Relaxed point defects in MoO3 (Pnma)

Each is one defect in a periodic cell, named by the atoms that it adds and removes. Nearby atoms may have rearranged, and its site needn't be the most stable one. Unless it was free, the lattice is the bulk crystal's, which may come from another functional.

One interstitial C atom (CMo32O96, charge -2), loosely relaxed in r2SCAN+rVV10:
129
Lattice="0 7.3546 -7.8132 0 -7.3546 -7.8132 -13.7656 0 0" pbc="T T T"
Mo -5.359 0.859 -13.974
O -3.702 0.934 -13.792
O -5.849 -0.959 -13.67
O -1.241 -0.906 -13.723
O -7.63 0.861 -13.702
O -12.496 0.93 -13.606
O -9.947 -0.952 -13.484
Mo -8.292 -0.964 -13.435
Mo -1.466 -0.894 -12.006
Mo -1.47 2.786 -12.02
O -3.129 -0.904 -11.853
O -5.626 -2.787 -11.787
O -5.6 0.905 -11.806
O -8.226 2.724 -11.841
O -12.929 2.818 -11.757
O -3.126 2.767 -11.803
O -0.958 -2.72 -11.663
O -0.958 0.959 -11.738
O -10.633 -2.776 -11.569
O -12.899 -0.889 -11.613
O -8.048 -0.93 -11.638
O -10.658 0.939 -11.583
Mo -12.288 -2.724 -11.466
Mo -12.32 0.951 -11.498
Mo -5.406 -2.774 -10.064
Mo -5.414 0.903 -10.074
Mo -5.41 4.575 -10.081
O -3.747 -2.747 -9.901
O -3.759 0.936 -9.873
O -3.753 4.58 -9.905
O -5.906 -4.62 -9.761
O -1.335 -4.558 -9.821
O -5.91 -0.93 -9.767
O -1.33 -0.824 -9.827
O -7.749 0.929 -9.759
O -5.946 2.735 -9.792
O -1.244 2.822 -9.835
O -7.711 4.538 -9.775
O -9.977 -4.661 -9.667
O -7.735 -2.78 -9.706
O -12.564 1.034 -9.722
O -9.965 2.78 -9.666
O -12.52 4.601 -9.679
Mo -8.318 -4.633 -9.65
O -12.445 -2.684 -9.609
O -9.976 -0.997 -9.611
Mo -8.313 -0.953 -9.555
Mo -8.311 2.738 -9.494
Mo -1.546 -4.614 -8.102
Mo -1.54 -0.807 -8.107
Mo -1.472 2.83 -8.112
Mo -1.461 6.455 -8.1
O -5.579 -6.472 -7.879
O -3.207 -4.508 -7.907
O -5.576 -2.775 -7.879
O -3.198 -0.877 -7.911
O -13.028 -0.802 -7.857
O -5.631 0.924 -7.882
O -3.133 2.842 -7.94
O -5.607 4.548 -7.881
O -3.121 6.35 -7.911
O -10.537 -6.859 -7.761
O -1.129 -6.409 -7.792
O -8.095 -4.638 -7.752
O -13.142 -4.535 -7.818
O -0.987 -2.67 -7.837
O -8.049 -0.913 -7.765
O -1.025 0.998 -7.778
O -0.925 4.627 -7.772
O -8.104 6.359 -7.761
O -12.942 6.459 -7.752
O -10.698 0.934 -7.692
O -8.12 2.745 -7.728
O -12.918 2.821 -7.738
Mo -12.111 -6.312 -7.577
Mo -12.704 -2.713 -7.639
O -10.701 4.679 -7.649
O -10.825 -3.422 -7.481
Mo -12.356 0.986 -7.548
Mo -12.36 4.691 -7.481
C -10.82 -4.576 -6.929
Mo -5.374 -2.737 -6.157
Mo -5.397 0.924 -6.16
Mo -5.386 4.553 -6.157
O -9.995 -4.753 -5.972
O -3.739 0.964 -5.994
O -3.732 4.538 -5.967
O -5.958 -4.623 -5.875
O -1.317 -4.525 -5.937
O -7.655 -2.777 -5.897
O -3.72 -2.759 -5.95
O -12.64 -2.63 -5.89
O -5.873 -0.924 -5.862
O -1.286 -0.856 -5.927
O -1.249 2.816 -5.9
Mo -8.065 -4.643 -5.778
O -9.956 -0.997 -5.804
O -7.748 0.899 -5.815
O -12.562 0.971 -5.76
O -5.937 2.736 -5.842
O -7.727 4.568 -5.792
Mo -8.299 -0.944 -5.663
O -9.989 2.759 -5.72
O -12.546 4.645 -5.699
Mo -8.332 2.734 -5.633
Mo -1.459 -0.874 -4.196
Mo -1.469 2.798 -4.18
O -5.618 -2.794 -3.997
O -3.118 -0.877 -3.998
O -5.608 0.899 -3.977
O -3.13 2.763 -4.021
O -10.732 -2.774 -3.88
O -0.953 -2.716 -3.916
O -8.068 -0.96 -3.878
O -0.939 0.962 -3.875
O -12.933 -0.896 -3.828
O -10.672 0.911 -3.799
O -8.095 2.72 -3.812
O -12.89 2.807 -3.77
Mo -12.379 -2.729 -3.608
Mo -12.324 0.958 -3.634
Mo -5.405 0.901 -2.252
O -3.747 0.905 -2.059
O -5.911 -0.952 -1.96
O -1.252 -0.903 -2.01
O -9.945 -0.999 -1.927
O -7.72 0.871 -1.899
O -12.478 1.012 -1.808
Mo -8.296 -0.96 -1.742

One interstitial C atom (CMo32O96, charge -1, atomic moments summing to 0.9 μB), loosely relaxed in r2SCAN+rVV10:
129
Lattice="0 7.3546 -7.8132 0 -7.3546 -7.8132 -13.7656 0 0" pbc="T T T"
Mo -5.363 0.86 -13.98
O -3.705 0.94 -13.793
O -5.851 -0.955 -13.675
O -1.238 -0.917 -13.736
O -7.626 0.866 -13.704
O -12.501 0.903 -13.618
O -9.955 -0.919 -13.489
Mo -8.297 -0.949 -13.432
Mo -1.472 -0.903 -12.02
Mo -1.473 2.778 -12.03
O -3.131 -0.91 -11.867
O -5.627 -2.781 -11.793
O -5.607 0.913 -11.811
O -8.233 2.735 -11.824
O -12.896 2.791 -11.777
O -3.126 2.763 -11.83
O -0.946 -2.731 -11.673
O -12.873 -0.898 -11.672
O -0.938 0.948 -11.75
O -10.658 -2.756 -11.58
O -8.059 -0.926 -11.636
O -10.673 0.951 -11.566
Mo -12.308 -2.732 -11.402
Mo -12.33 0.946 -11.433
Mo -5.411 -2.769 -10.07
Mo -5.42 0.907 -10.08
Mo -5.416 4.58 -10.086
O -3.751 -2.748 -9.906
O -3.763 0.931 -9.885
O -1.233 2.799 -9.854
O -3.758 4.586 -9.909
O -5.915 -4.613 -9.762
O -1.321 -4.574 -9.838
O -5.92 -0.925 -9.772
O -1.297 -0.832 -9.843
O -7.756 0.94 -9.759
O -5.948 2.741 -9.794
O -7.718 4.541 -9.777
O -9.989 -4.638 -9.667
O -7.742 -2.776 -9.7
O -12.572 1.01 -9.71
O -12.525 4.591 -9.676
Mo -8.326 -4.623 -9.607
O -12.483 -2.699 -9.645
O -9.985 -0.988 -9.611
Mo -8.32 -0.945 -9.551
O -9.969 2.784 -9.647
Mo -8.312 2.745 -9.47
Mo -1.534 -4.623 -8.116
Mo -1.518 -0.815 -8.122
Mo -1.472 2.816 -8.129
Mo -1.453 6.45 -8.114
O -3.129 2.823 -7.964
O -5.576 -6.466 -7.885
O -13.09 -4.557 -7.882
O -3.192 -4.536 -7.923
O -5.575 -2.767 -7.884
O -3.173 -0.874 -7.932
O -12.961 -0.796 -7.863
O -5.634 0.931 -7.888
O -5.615 4.555 -7.888
O -3.111 6.372 -7.924
O -10.555 -6.81 -7.799
O -1.077 -6.416 -7.799
O -0.965 -2.681 -7.849
O -8.06 -0.904 -7.763
O -0.994 0.987 -7.784
O -12.895 2.803 -7.78
O -0.926 4.613 -7.79
O -12.927 6.438 -7.769
O -8.114 6.369 -7.763
O -8.12 -4.628 -7.743
O -10.694 0.955 -7.667
O -8.122 2.753 -7.716
O -10.707 4.69 -7.633
Mo -12.121 -6.269 -7.517
Mo -12.706 -2.725 -7.529
Mo -12.349 0.986 -7.484
O -10.809 -3.416 -7.44
Mo -12.364 4.69 -7.449
C -10.817 -4.568 -6.868
Mo -5.373 -2.725 -6.164
Mo -5.399 0.933 -6.167
Mo -5.389 4.558 -6.165
O -3.716 -2.761 -5.963
O -3.739 0.966 -6.005
O -3.732 4.54 -5.985
O -9.996 -4.768 -5.927
O -5.963 -4.615 -5.879
O -1.288 -4.534 -5.948
O -7.647 -2.76 -5.899
O -5.872 -0.914 -5.866
O -1.265 -0.871 -5.934
O -1.246 2.8 -5.918
O -12.695 -2.626 -5.818
O -9.966 -0.991 -5.793
O -7.754 0.912 -5.817
O -5.941 2.743 -5.843
O -7.736 4.574 -5.795
Mo -8.039 -4.628 -5.742
Mo -8.305 -0.936 -5.659
O -12.57 0.954 -5.745
O -9.989 2.763 -5.7
O -12.575 4.617 -5.703
Mo -8.329 2.744 -5.6
Mo -1.469 -0.883 -4.204
Mo -1.477 2.79 -4.199
O -5.618 -2.789 -4.002
O -3.125 -0.887 -4.027
O -5.618 0.908 -3.984
O -3.134 2.764 -4.043
O -10.738 -2.784 -3.873
O -0.937 -2.727 -3.91
O -8.073 -0.948 -3.876
O -0.935 0.951 -3.883
O -12.902 -0.886 -3.849
O -10.693 0.914 -3.772
O -8.096 2.731 -3.801
O -12.874 2.786 -3.831
Mo -12.379 -2.743 -3.582
Mo -12.341 0.941 -3.566
Mo -5.413 0.907 -2.26
O -3.753 0.906 -2.076
O -5.923 -0.945 -1.967
O -1.246 -0.909 -2.028
O -9.954 -0.996 -1.927
O -7.734 0.884 -1.894
O -12.521 0.963 -1.814
Mo -8.302 -0.953 -1.74

One interstitial C atom (CMo32O96, charge +1, atomic moments summing to 0.9 μB), loosely relaxed in r2SCAN+rVV10:
129
Lattice="0 7.3546 -7.8132 0 -7.3546 -7.8132 -13.7656 0 0" pbc="T T T"
O -5.935 -0.889 -13.867
O -3.762 0.855 -13.754
O -1.232 -0.917 -13.735
O -7.861 0.923 -13.654
Mo -5.408 0.835 -13.566
O -12.543 0.92 -13.6
O -10.041 -0.969 -13.511
Mo -8.385 -0.939 -13.418
Mo -1.444 -0.92 -12.01
Mo -1.441 2.758 -12.014
O -3.105 2.756 -11.86
O -5.579 -2.626 -11.848
O -3.102 -0.931 -11.825
O -5.643 0.909 -11.804
O -0.913 -2.757 -11.713
O -12.839 -0.925 -11.728
O -8.081 -0.925 -11.683
O -0.916 0.916 -11.705
O -12.864 2.757 -11.721
O -8.246 2.758 -11.677
O -10.665 -2.827 -11.578
O -10.662 0.953 -11.599
Mo -12.323 -2.767 -11.416
Mo -12.321 0.919 -11.424
O -6 -4.595 -10.095
Mo -5.434 -2.752 -10.066
Mo -8.307 -4.597 -9.921
O -3.756 0.928 -9.857
O -5.961 2.759 -9.861
O -3.755 4.591 -9.855
O -1.232 -4.592 -9.832
O -7.76 -2.755 -9.779
O -3.794 -2.768 -9.825
O -1.223 -0.926 -9.83
O -7.8 0.917 -9.77
O -1.229 2.762 -9.836
O -7.799 4.6 -9.771
O -12.548 -2.755 -9.693
O -5.94 -0.954 -9.709
O -9.999 -0.933 -9.701
O -12.547 0.914 -9.701
Mo -5.404 0.932 -9.737
O -12.547 4.602 -9.701
Mo -5.403 4.586 -9.736
O -10.037 2.76 -9.629
Mo -8.385 2.759 -9.612
O -9.912 -4.596 -9.51
Mo -8.349 -0.918 -9.512
Mo -1.431 -4.595 -8.104
Mo -1.445 -0.922 -8.107
Mo -1.442 2.759 -8.111
Mo -1.445 6.439 -8.106
O -3.081 -4.595 -7.899
O -3.105 -0.923 -7.933
O -5.614 0.984 -7.893
O -3.102 2.759 -7.935
O -5.615 4.535 -7.893
O -3.105 6.44 -7.934
O -0.907 -6.437 -7.804
O -5.713 -5.805 -7.829
O -12.83 -4.597 -7.818
O -7.668 -4.597 -7.774
O -5.715 -3.388 -7.829
O -0.907 -2.756 -7.796
O -12.873 -0.917 -7.813
O -8.154 -0.925 -7.764
O -0.917 0.921 -7.807
O -12.855 2.758 -7.825
O -8.099 2.759 -7.792
O -0.918 4.596 -7.8
O -12.873 6.43 -7.812
O -8.154 6.44 -7.762
O -10.665 -6.495 -7.689
O -10.665 -2.702 -7.688
O -10.672 0.894 -7.711
O -10.672 4.621 -7.709
Mo -12.321 -6.444 -7.513
C -6.316 -4.596 -7.526
Mo -12.32 -2.752 -7.512
Mo -12.329 0.916 -7.516
Mo -12.328 4.598 -7.515
O -5.933 -0.95 -6.057
O -6.135 -4.597 -6.007
Mo -5.361 0.947 -6.018
O -3.712 0.933 -5.985
Mo -5.36 4.57 -6.018
O -3.71 4.585 -5.988
O -10.056 -4.599 -5.906
O -1.2 -4.602 -5.92
O -3.761 -2.696 -5.944
O -1.232 -0.914 -5.921
O -7.783 0.915 -5.861
O -10.045 2.756 -5.884
Mo -8.397 2.757 -5.894
O -5.902 2.759 -5.874
O -1.229 2.753 -5.923
O -7.784 4.601 -5.859
O -12.544 -2.757 -5.787
O -7.86 -2.761 -5.842
Mo -5.407 -2.674 -5.755
O -12.534 0.928 -5.79
O -12.534 4.587 -5.789
O -10.04 -0.872 -5.698
Mo -8.422 -4.597 -5.621
Mo -8.384 -0.901 -5.606
Mo -1.444 -0.915 -4.196
Mo -1.445 2.758 -4.199
O -5.64 -2.748 -3.992
O -3.103 -0.904 -4.012
O -5.583 0.79 -4.036
O -3.107 2.759 -4.021
O -0.917 -2.755 -3.899
O -12.841 -0.915 -3.914
O -8.079 -0.912 -3.871
O -0.914 0.919 -3.892
O -12.878 2.757 -3.904
O -8.259 2.756 -3.905
O -10.663 -2.793 -3.788
O -10.664 0.983 -3.766
Mo -12.322 -2.76 -3.612
Mo -12.323 0.925 -3.602
Mo -5.434 0.917 -2.254
O -1.223 -0.923 -2.017
O -7.761 0.916 -1.966
O -3.793 0.935 -2.018
O -9.998 -0.909 -1.888
O -5.937 -0.882 -1.898
O -12.547 0.917 -1.879
Mo -8.348 -0.92 -1.699

One interstitial C atom (CMo32O96, charge +3, atomic moments summing to 0.9 μB), loosely relaxed in r2SCAN+rVV10:
129
Lattice="0 7.3546 -7.8132 0 -7.3546 -7.8132 -13.7656 0 0" pbc="T T T"
C -9.754 -0.241 -15.051
Mo -5.378 1.006 -13.944
O -1.221 -0.936 -13.754
O -9.894 -0.543 -13.771
O -3.724 0.923 -13.795
O -6.048 -0.909 -13.67
O -12.437 0.874 -13.693
O -7.659 0.935 -13.574
Mo -8.007 -0.904 -13.288
Mo -1.444 -0.938 -12.022
Mo -1.444 2.748 -12.03
O -3.099 -0.924 -11.851
O -3.098 2.753 -11.864
O -5.676 -2.694 -11.797
O -5.626 0.913 -11.777
O -0.904 -2.774 -11.699
O -12.858 -0.922 -11.716
O -0.893 0.904 -11.741
O -12.869 2.719 -11.734
O -10.668 -2.697 -11.642
O -8.204 -0.937 -11.614
O -10.686 0.905 -11.564
O -8.116 2.816 -11.595
Mo -12.318 -2.76 -11.408
Mo -12.339 0.906 -11.355
Mo -5.434 -2.735 -10.055
Mo -5.425 0.944 -10.041
Mo -5.413 4.625 -10.036
O -3.781 -2.73 -9.911
O -3.773 0.92 -9.868
O -3.758 4.622 -9.879
O -5.955 -4.57 -9.76
O -1.212 -4.643 -9.798
O -5.997 -0.895 -9.75
O -1.213 -0.931 -9.833
O -1.241 2.718 -9.844
O -12.493 -2.773 -9.672
O -7.793 -2.718 -9.691
O -7.801 0.928 -9.733
O -5.962 2.785 -9.746
O -12.528 4.57 -9.693
O -9.988 -4.589 -9.572
O -9.982 -0.901 -9.621
O -12.537 0.907 -9.64
O -9.984 2.776 -9.578
O -7.805 4.656 -9.613
Mo -8.326 -4.579 -9.449
Mo -8.333 -0.893 -9.441
Mo -8.33 2.782 -9.43
Mo -1.502 -4.563 -8.09
Mo -1.456 -0.925 -8.112
Mo -1.489 2.711 -8.123
Mo -1.471 6.37 -8.102
O -3.156 -4.572 -7.969
O -3.11 -0.938 -7.96
O -3.143 2.721 -7.966
O -10.612 -6.919 -7.854
O -5.627 -2.73 -7.862
O -5.668 0.946 -7.851
O -3.123 6.458 -7.931
O -5.637 -6.402 -7.844
O -0.796 -6.436 -7.781
O -12.654 -4.66 -7.828
O -0.891 -2.79 -7.818
O -12.832 -0.921 -7.803
O -0.922 0.898 -7.797
O -12.845 2.742 -7.813
O -5.613 4.62 -7.832
O -0.959 4.56 -7.821
O -12.918 6.396 -7.826
O -8.065 -4.632 -7.716
O -8.137 -0.871 -7.678
O -8.093 2.76 -7.688
O -10.682 4.679 -7.652
O -8.634 6.731 -7.738
Mo -12.56 -6.461 -7.574
O -10.609 -2.686 -7.626
O -10.643 0.908 -7.63
Mo -12.268 -2.713 -7.517
Mo -12.301 0.918 -7.484
Mo -12.344 4.557 -7.506
Mo -5.383 -2.704 -6.14
Mo -5.405 0.922 -6.131
Mo -5.351 4.551 -6.119
O -1.214 -4.623 -5.957
O -3.729 -2.709 -5.982
O -3.75 0.92 -5.997
O -3.698 4.571 -5.98
O -5.96 -0.896 -5.85
O -1.217 -0.946 -5.942
O -1.242 2.742 -5.936
O -7.862 4.686 -5.892
O -9.942 -4.704 -5.758
O -5.901 -4.554 -5.815
O -12.56 -2.798 -5.813
O -7.807 -2.763 -5.844
Mo -8.392 -0.913 -5.759
O -12.556 0.918 -5.766
O -7.824 0.946 -5.773
O -5.949 2.785 -5.818
O -12.58 4.582 -5.789
O -10.039 -0.918 -5.668
O -10.01 2.761 -5.713
Mo -8.357 2.737 -5.557
Mo -8.296 -4.558 -5.528
Mo -1.438 -0.925 -4.217
Mo -1.438 2.74 -4.21
O -3.091 -0.908 -4.041
O -5.641 0.925 -3.961
O -3.09 2.738 -4.01
O -0.907 -2.775 -3.901
O -5.649 -2.71 -3.946
O -8.009 -0.951 -3.886
O -12.821 -0.938 -3.916
O -0.888 0.903 -3.901
O -12.841 2.75 -3.889
O -10.677 -2.849 -3.819
O -10.654 0.956 -3.805
O -8.118 2.852 -3.823
Mo -12.327 -2.789 -3.607
Mo -12.306 0.908 -3.621
Mo -5.416 0.936 -2.236
O -10.003 -0.972 -2.125
Mo -8.349 -0.903 -2.132
O -3.763 0.919 -2.065
O -1.235 -0.917 -2.004
O -7.813 0.941 -1.968
O -5.98 -0.891 -1.9
O -12.489 0.881 -1.871

One interstitial C atom (CMo32O96, charge +4), loosely relaxed in HSE06:
129
Lattice="0 7.3546 -7.8132 0 -7.3546 -7.8132 -13.7656 0 0" pbc="T T T"
C -9.748 -0.247 -15.05
Mo -5.425 1.022 -13.96
O -1.209 -0.945 -13.755
O -9.857 -0.543 -13.782
O -3.794 0.939 -13.813
O -6.08 -0.902 -13.67
O -12.443 0.862 -13.703
O -7.688 0.947 -13.56
Mo -8.006 -0.909 -13.269
Mo -1.399 2.743 -12.058
Mo -1.406 -0.946 -12.046
O -3.04 -0.929 -11.865
O -3.032 2.753 -11.882
O -5.706 -2.695 -11.797
O -5.647 0.933 -11.772
O -0.871 0.897 -11.761
O -0.881 -2.779 -11.715
O -12.871 -0.929 -11.692
O -12.878 2.712 -11.715
O -10.722 -2.705 -11.629
O -8.182 -0.928 -11.622
O -10.745 0.9 -11.556
O -8.121 2.863 -11.607
Mo -12.351 -2.766 -11.381
Mo -12.375 0.899 -11.324
Mo -5.466 -2.733 -10.077
Mo -5.454 0.957 -10.059
Mo -5.433 4.634 -10.053
O -3.837 -2.737 -9.941
O -3.827 0.932 -9.886
O -3.804 4.619 -9.901
O -1.201 -4.654 -9.789
O -5.994 -4.566 -9.772
O -6.014 -0.888 -9.764
O -1.199 -0.937 -9.833
O -1.229 2.71 -9.846
O -6.001 2.8 -9.754
O -12.492 -2.782 -9.668
O -7.8 -2.709 -9.697
O -7.811 0.934 -9.744
O -12.53 4.564 -9.695
O -9.927 -4.577 -9.558
O -9.908 -0.903 -9.605
O -12.537 0.902 -9.631
O -9.927 2.768 -9.566
O -7.828 4.685 -9.604
Mo -8.293 -4.568 -9.404
Mo -8.287 -0.891 -9.39
Mo -8.3 2.771 -9.389
Mo -1.472 -4.566 -8.106
Mo -1.416 -0.932 -8.135
Mo -1.45 2.704 -8.148
Mo -1.436 6.359 -8.123
O -3.108 -4.574 -7.985
O -3.051 -0.937 -7.978
O -3.084 2.72 -7.983
O -5.628 -2.719 -7.86
O -3.068 6.451 -7.939
O -10.619 -6.937 -7.847
O -5.669 -6.391 -7.838
O -0.776 -6.442 -7.785
O -12.634 -4.686 -7.814
O -0.87 -2.801 -7.834
O -12.834 -0.929 -7.786
O -0.9 0.891 -7.815
O -5.679 0.958 -7.846
O -12.849 2.737 -7.796
O -5.635 4.632 -7.819
O -0.938 4.553 -7.838
O -12.922 6.393 -7.817
O -8.631 6.732 -7.752
O -8.06 -4.616 -7.709
O -8.117 -0.861 -7.662
O -8.091 2.767 -7.686
O -10.734 4.669 -7.65
Mo -12.575 -6.467 -7.554
O -10.649 -2.686 -7.615
O -10.689 0.902 -7.615
Mo -12.291 -2.717 -7.503
Mo -12.329 0.915 -7.462
Mo -12.375 4.551 -7.484
Mo -5.393 -2.697 -6.16
Mo -5.42 0.934 -6.148
Mo -5.381 4.553 -6.128
O -1.193 -4.629 -5.963
O -3.764 -2.714 -6.002
O -3.789 0.933 -6.02
O -3.753 4.561 -5.993
O -7.833 -2.715 -5.862
O -1.202 -0.95 -5.946
O -5.96 -0.886 -5.859
O -1.228 2.736 -5.939
O -7.92 4.694 -5.868
O -5.944 -4.534 -5.827
O -12.557 -2.809 -5.823
O -12.556 0.913 -5.768
O -7.846 0.917 -5.793
O -5.991 2.791 -5.828
O -12.579 4.578 -5.79
O -9.891 -4.714 -5.744
O -9.96 -0.917 -5.658
Mo -8.332 -0.914 -5.688
O -9.972 2.77 -5.701
Mo -8.274 -4.568 -5.495
Mo -8.345 2.746 -5.526
Mo -1.394 -0.932 -4.245
Mo -1.394 2.735 -4.236
O -3.026 -0.914 -4.055
O -5.652 0.936 -3.96
O -3.024 2.738 -4.023
O -0.879 -2.783 -3.923
O -5.663 -2.701 -3.941
O -12.834 -0.943 -3.902
O -7.991 -0.936 -3.864
O -0.865 0.897 -3.919
O -12.852 2.745 -3.871
O -10.732 -2.843 -3.815
O -10.705 0.947 -3.803
O -8.125 2.824 -3.836
Mo -12.363 -2.793 -3.584
Mo -12.337 0.903 -3.595
Mo -5.441 0.941 -2.254
O -9.963 -0.967 -2.13
Mo -8.335 -0.898 -2.076
O -3.814 0.926 -2.08
O -1.227 -0.923 -2.001
O -7.83 0.93 -1.959
O -5.993 -0.884 -1.911
O -12.483 0.872 -1.875

One interstitial C atom (CMo32O96, charge +3, atomic moments summing to 0.9 μB), loosely relaxed in HSE06:
129
Lattice="0 7.3546 -7.8132 0 -7.3546 -7.8132 -13.7656 0 0" pbc="T T T"
C -9.76 -0.252 -15.02
Mo -5.44 1.016 -13.969
O -1.214 -0.939 -13.754
O -9.907 -0.545 -13.791
O -3.809 0.93 -13.801
O -6.055 -0.899 -13.691
O -12.436 0.867 -13.705
O -7.681 1.006 -13.581
Mo -7.986 -0.889 -13.23
Mo -1.403 2.744 -12.059
Mo -1.411 -0.943 -12.046
O -3.042 -0.924 -11.858
O -3.035 2.753 -11.888
O -5.702 -2.704 -11.783
O -5.654 0.924 -11.772
O -0.874 0.9 -11.759
O -0.887 -2.776 -11.718
O -12.87 -0.925 -11.696
O -12.879 2.714 -11.715
O -10.722 -2.706 -11.617
O -8.18 -0.951 -11.587
O -8.127 2.879 -11.603
O -10.746 0.904 -11.55
Mo -12.35 -2.764 -11.385
Mo -12.376 0.901 -11.326
Mo -5.464 -2.738 -10.075
Mo -5.457 0.948 -10.063
Mo -5.433 4.629 -10.053
O -3.832 -2.746 -9.934
O -3.827 0.934 -9.893
O -3.801 4.616 -9.908
O -5.989 -4.574 -9.772
O -1.2 -4.65 -9.801
O -6.005 -0.892 -9.761
O -1.196 -0.936 -9.834
O -7.809 0.923 -9.759
O -1.236 2.714 -9.846
O -6.001 2.793 -9.767
O -12.503 -2.779 -9.671
O -7.797 -2.715 -9.692
O -12.542 4.57 -9.7
O -9.936 -4.582 -9.561
O -9.919 -0.908 -9.584
O -12.546 0.902 -9.633
O -9.937 2.759 -9.571
O -7.834 4.682 -9.589
Mo -8.299 -4.574 -9.417
Mo -8.292 -0.898 -9.396
Mo -8.306 2.759 -9.406
Mo -1.456 -4.577 -8.113
Mo -1.419 -0.934 -8.135
Mo -1.456 2.711 -8.146
Mo -1.429 6.372 -8.128
O -3.089 -4.595 -7.978
O -3.053 -0.941 -7.983
O -3.088 2.728 -7.976
O -10.633 -6.933 -7.855
O -5.662 -6.381 -7.851
O -5.624 -2.722 -7.861
O -5.665 0.946 -7.856
O -5.633 4.599 -7.856
O -3.06 6.469 -7.943
O -0.765 -6.442 -7.794
O -12.648 -4.684 -7.823
O -0.872 -2.802 -7.835
O -12.837 -0.928 -7.785
O -0.91 0.893 -7.816
O -12.861 2.74 -7.798
O -0.942 4.559 -7.84
O -12.93 6.397 -7.814
O -8.065 -4.597 -7.722
O -8.102 -0.86 -7.67
O -8.09 2.722 -7.711
O -10.744 4.653 -7.67
O -8.642 6.739 -7.74
Mo -12.527 -6.467 -7.558
O -10.658 -2.685 -7.617
O -10.699 0.911 -7.618
Mo -12.298 -2.72 -7.506
Mo -12.336 0.919 -7.466
Mo -12.381 4.555 -7.487
Mo -5.397 -2.703 -6.161
Mo -5.411 0.927 -6.157
Mo -5.437 4.55 -6.156
O -1.188 -4.629 -5.962
O -3.765 -2.713 -5.997
O -3.777 0.915 -6.019
O -3.809 4.604 -5.971
O -7.81 -2.702 -5.863
O -1.207 -0.95 -5.948
O -5.955 -0.89 -5.854
O -1.229 2.742 -5.942
O -7.782 4.596 -5.9
O -5.927 -4.527 -5.823
O -12.564 -2.811 -5.824
O -12.564 0.918 -5.771
O -7.816 0.92 -5.794
O -5.95 2.757 -5.826
O -12.573 4.582 -5.789
O -9.903 -4.686 -5.746
O -9.936 -0.893 -5.669
Mo -8.304 -0.886 -5.681
O -9.951 2.806 -5.707
Mo -8.281 -4.563 -5.498
Mo -8.321 2.809 -5.516
Mo -1.399 -0.929 -4.245
Mo -1.402 2.74 -4.238
O -3.03 -0.915 -4.054
O -5.646 0.919 -3.957
O -3.031 2.741 -4.031
O -0.884 -2.78 -3.925
O -5.667 -2.699 -3.94
O -12.839 -0.941 -3.912
O -0.874 0.901 -3.926
O -12.853 2.75 -3.878
O -10.738 -2.834 -3.814
O -7.996 -0.936 -3.844
O -10.707 0.951 -3.806
O -8.121 2.81 -3.812
Mo -12.368 -2.788 -3.588
Mo -12.338 0.907 -3.605
Mo -5.442 0.936 -2.253
O -9.973 -0.969 -2.123
Mo -8.344 -0.904 -2.055
O -3.812 0.925 -2.079
O -1.223 -0.92 -2.009
O -5.989 -0.891 -1.903
O -12.495 0.874 -1.887
O -7.824 0.922 -1.945
